Relaxed point defects in HgBe4TePo4 (I-4)

Each is one defect in a periodic cell, named by the atoms that it adds and removes. Nearby atoms may have rearranged, and its site needn't be the most stable one. Unless it was free, the lattice is the bulk crystal's, which may come from another functional.

One interstitial H atom (Be20HHg5Po20Te5, charge +1), loosely relaxed in r2SCAN:
51
Lattice="0 9.4549 0 -9.4549 0 0 -4.7275 4.7275 15.0481" pbc="T T T"
Be -1.785 5.607 0.002
Po -5.796 2.609 1.28
Po -3.676 6.769 1.288
Te -9.461 4.661 1.462
Po -7.359 8.374 1.613
Po -2.084 0.993 1.67
Be -8.326 6.381 2.786
Be -0.959 2.89 2.943
Hg -4.76 4.704 2.957
Be -3.095 8.541 2.999
Be -6.551 10.352 2.992
H -9.591 7.202 3.258
Po -8.421 2.062 4.271
Te -4.821 9.453 4.495
Po -10.855 7.476 4.638
Po -2.703 3.594 4.661
Po -6.837 5.751 4.689
Be -5.696 7.65 5.943
Be -7.701 3.762 6.027
Be -3.857 11.204 5.966
Be -11.307 5.434 6.116
Hg -9.382 9.609 6.143
Po -5.814 2.628 7.316
Po -3.701 6.788 7.298
Te -9.469 4.659 7.524
Po -7.379 8.344 7.718
Po -11.591 10.502 7.72
Be -10.389 2.894 9.002
Be -8.57 6.467 8.978
Be -6.519 10.345 9.05
Hg -4.737 4.657 9.055
Be -2.951 8.498 9.054
Po -10.527 7.342 10.328
Po -8.404 11.489 10.325
Te -4.74 9.418 10.508
Po -12.105 3.631 10.722
Po -6.819 5.764 10.693
Be -5.66 7.642 11.982
Hg -9.446 9.416 12.019
Be -3.815 11.195 11.979
Be -7.671 13.222 12.033
Be -11.244 5.617 12.054
Po -13.134 6.773 13.318
Po -5.801 12.053 13.321
Te -9.45 4.694 13.503
Po -7.385 8.351 13.722
Po -11.536 10.466 13.697
Be -10.357 12.351 14.942
Be -8.537 6.462 14.985
Be -12.396 8.483 15.034
Hg -4.747 14.142 14.975

One interstitial H atom (Be20HHg5Po20Te5, charge -1), loosely relaxed in r2SCAN:
51
Lattice="0 9.4549 0 -9.4549 0 0 -4.7275 4.7275 15.0481" pbc="T T T"
Hg -0.019 0.013 0.007
Be -7.686 3.806 0.034
Be -1.808 5.657 0.032
Po -5.789 2.644 1.287
Po -3.699 6.775 1.33
Te -9.488 4.731 1.493
Po -2.108 1.048 1.683
Po -7.389 8.379 1.673
Be -1.005 2.952 2.98
Be -8.543 6.501 2.976
Be -2.964 8.525 3.03
Be -6.504 10.357 2.999
Hg -4.624 4.616 3.061
Po -8.355 2.156 4.223
Po -10.493 7.436 4.303
Te -4.747 9.445 4.492
Po -6.787 5.774 4.68
Po -2.614 3.687 4.767
Hg -9.338 9.602 5.923
Be -3.772 11.232 5.922
Be -7.614 3.793 6.026
Be -5.667 7.67 5.952
Be -10.848 6.363 6.581
Po -5.746 2.641 7.325
Po -3.756 6.803 7.388
H -10.257 7.378 7.386
Te -9.441 4.557 7.495
Po -7.383 8.4 7.679
Po -11.531 10.445 7.695
Be -9.305 6.838 8.283
Be -10.427 2.866 9.004
Be -6.547 10.385 9.047
Hg -4.872 4.762 9.127
Be -3.067 8.538 9.099
Po -10.617 7.393 10.369
Po -8.402 11.551 10.351
Te -4.8 9.47 10.566
Po -12.148 3.65 10.703
Po -6.91 5.862 10.742
Be -5.645 7.596 12.02
Hg -9.401 9.453 12.006
Be -3.829 11.233 12.011
Be -7.623 3.861 12.068
Be -11.253 5.602 12.066
Po -13.11 6.791 13.371
Po -5.793 12.103 13.368
Te -9.461 4.708 13.535
Po -7.377 8.383 13.739
Po -11.524 10.485 13.712
Be -8.551 6.502 14.989
Be -10.379 12.375 15.004

One interstitial H atom (Be20HHg5Po20Te5, charge -3), loosely relaxed in r2SCAN:
51
Lattice="0 9.4549 0 -9.4549 0 0 -4.7275 4.7275 15.0481" pbc="T T T"
Be -7.623 3.743 0.049
Be -1.808 5.618 0.005
Hg -9.365 9.32 0.09
Po -3.708 6.683 1.244
Po -5.601 2.989 1.317
Te -9.472 4.685 1.458
Po -2.088 1.015 1.612
Po -7.31 8.386 1.721
Be -0.921 2.88 2.9
Be -8.541 6.513 2.863
Be -2.951 8.459 2.932
Be -5.983 1.836 3.5
Hg -4.018 5.767 4.191
Po -8.345 2.06 4.313
H -5.373 2.856 4.293
Po -10.461 7.459 4.251
Te -4.741 9.341 4.436
Po -7.02 5.738 4.707
Po -2.272 3.213 4.946
Be -4.53 2.194 5.186
Be -2.102 5.661 5.723
Be -5.703 7.573 5.925
Be -7.862 3.834 6.108
Hg -9.544 9.529 6.096
Po -5.873 2.658 7.305
Po -3.667 6.885 7.401
Te -9.561 4.748 7.6
Po -7.4 8.374 7.712
Po -11.558 10.49 7.87
Hg -4.658 4.707 8.945
Be -10.344 2.883 9.039
Be -8.528 6.466 9.013
Be -6.498 10.329 9.04
Be -12.318 8.539 9.19
Po -10.472 7.322 10.417
Po -8.343 11.522 10.372
Te -4.731 9.425 10.559
Po -12.108 3.637 10.739
Po -6.761 5.736 10.717
Be -5.62 7.616 12.013
Be -3.828 11.227 11.997
Be -11.247 5.606 12.106
Hg -9.431 9.466 12.065
Be -7.666 13.251 12.097
Po -5.788 12.079 13.346
Po -13.128 6.738 13.392
Te -9.48 4.687 13.555
Po -7.354 8.338 13.704
Po -11.57 10.478 13.701
Be -8.613 6.507 15.023
Be -10.404 12.343 15.02

One interstitial H atom (Be20HHg5Po20Te5, charge -2, atomic moments summing to 0.5 μB), loosely relaxed in r2SCAN:
51
Lattice="0 9.4549 0 -9.4549 0 0 -4.7275 4.7275 15.0481" pbc="T T T"
Be -1.394 6.35 0.545
Po -5.734 2.61 1.279
Po -3.754 6.782 1.347
H -0.792 7.363 1.332
Te -9.447 4.53 1.438
Po -2.082 0.972 1.683
Po -7.374 8.362 1.664
Be -9.322 6.791 2.239
Be -0.942 2.846 2.974
Be -6.531 10.372 3.013
Hg -4.861 4.725 3.135
Be -3.053 8.491 3.081
Po -8.348 2.134 4.267
Po -10.619 7.303 4.303
Te -4.786 9.436 4.538
Po -2.668 3.585 4.687
Po -6.903 5.867 4.723
Be -7.616 3.856 6.024
Be -11.231 5.55 6.023
Be -5.623 7.575 6.008
Hg -9.377 9.425 6.009
Be -3.83 11.195 6.005
Po -5.804 2.615 7.336
Po -3.62 6.769 7.329
Te -9.45 4.67 7.511
Po -11.587 10.498 7.739
Po -7.277 8.3 7.779
Be -10.397 2.899 8.99
Hg -4.727 4.706 8.999
Be -8.519 6.453 8.97
Be -2.969 8.521 9.059
Be -6.508 10.332 9.06
Po -10.505 7.339 10.293
Po -8.416 11.47 10.339
Te -4.753 9.425 10.544
Po -12.112 3.627 10.712
Po -6.817 5.727 10.71
Be -11.219 5.608 12.015
Be -5.73 7.64 12.005
Be -3.807 11.195 12.014
Be -7.686 13.211 12.046
Hg -9.35 9.316 12.073
Po -13.069 6.855 13.238
Po -5.756 12.145 13.323
Te -9.463 4.687 13.509
Po -11.502 10.476 13.704
Po -7.341 8.377 13.782
Be -8.495 6.474 14.939
Hg -14.062 4.866 14.97
Be -12.337 8.489 15.039
Be -10.386 12.378 14.974

One interstitial H atom (Be20HHg5Po20Te5, atomic moments summing to 0.6 μB), loosely relaxed in r2SCAN:
51
Lattice="0 9.4549 0 -9.4549 0 0 -4.7275 4.7275 15.0481" pbc="T T T"
Be -1.761 5.598 0.014
Po -5.78 2.622 1.284
Po -3.637 6.762 1.31
Te -9.436 4.629 1.433
Po -7.258 8.375 1.563
Po -2.079 0.985 1.688
Be -8.331 6.414 2.709
Be -0.947 2.898 2.942
Hg -4.756 4.72 2.987
Be -6.547 10.356 2.985
H -9.426 7.163 3.086
Be -3.077 8.533 3.062
Po -8.426 2.045 4.28
Te -4.841 9.461 4.508
Po -10.873 7.486 4.639
Po -2.694 3.617 4.673
Po -6.859 5.764 4.673
Be -7.707 3.77 6.02
Be -5.703 7.635 5.955
Be -3.864 11.217 5.972
Be -11.351 5.521 6.126
Hg -9.433 9.545 6.093
Po -5.826 2.636 7.33
Po -3.757 6.752 7.371
Te -9.496 4.675 7.516
Po -7.405 8.352 7.709
Po -11.597 10.509 7.732
Be -10.407 2.906 9.007
Be -8.579 6.469 8.972
Be -6.533 10.344 9.043
Hg -4.766 4.703 9.062
Be -2.981 8.503 9.059
Po -10.549 7.336 10.318
Po -8.413 11.49 10.332
Te -4.762 9.422 10.524
Po -12.132 3.632 10.72
Po -6.851 5.762 10.709
Be -11.253 5.601 12.05
Be -5.671 7.63 11.99
Hg -9.455 9.405 12.013
Be -3.815 11.195 11.991
Be -7.673 13.225 12.042
Po -13.142 6.741 13.318
Po -5.796 12.061 13.332
Te -9.438 4.699 13.495
Po -7.392 8.356 13.724
Po -11.527 10.461 13.704
Be -10.294 12.355 14.929
Be -8.524 6.458 14.998
Be -12.397 8.456 15.019
Hg -14.158 14.117 15.044
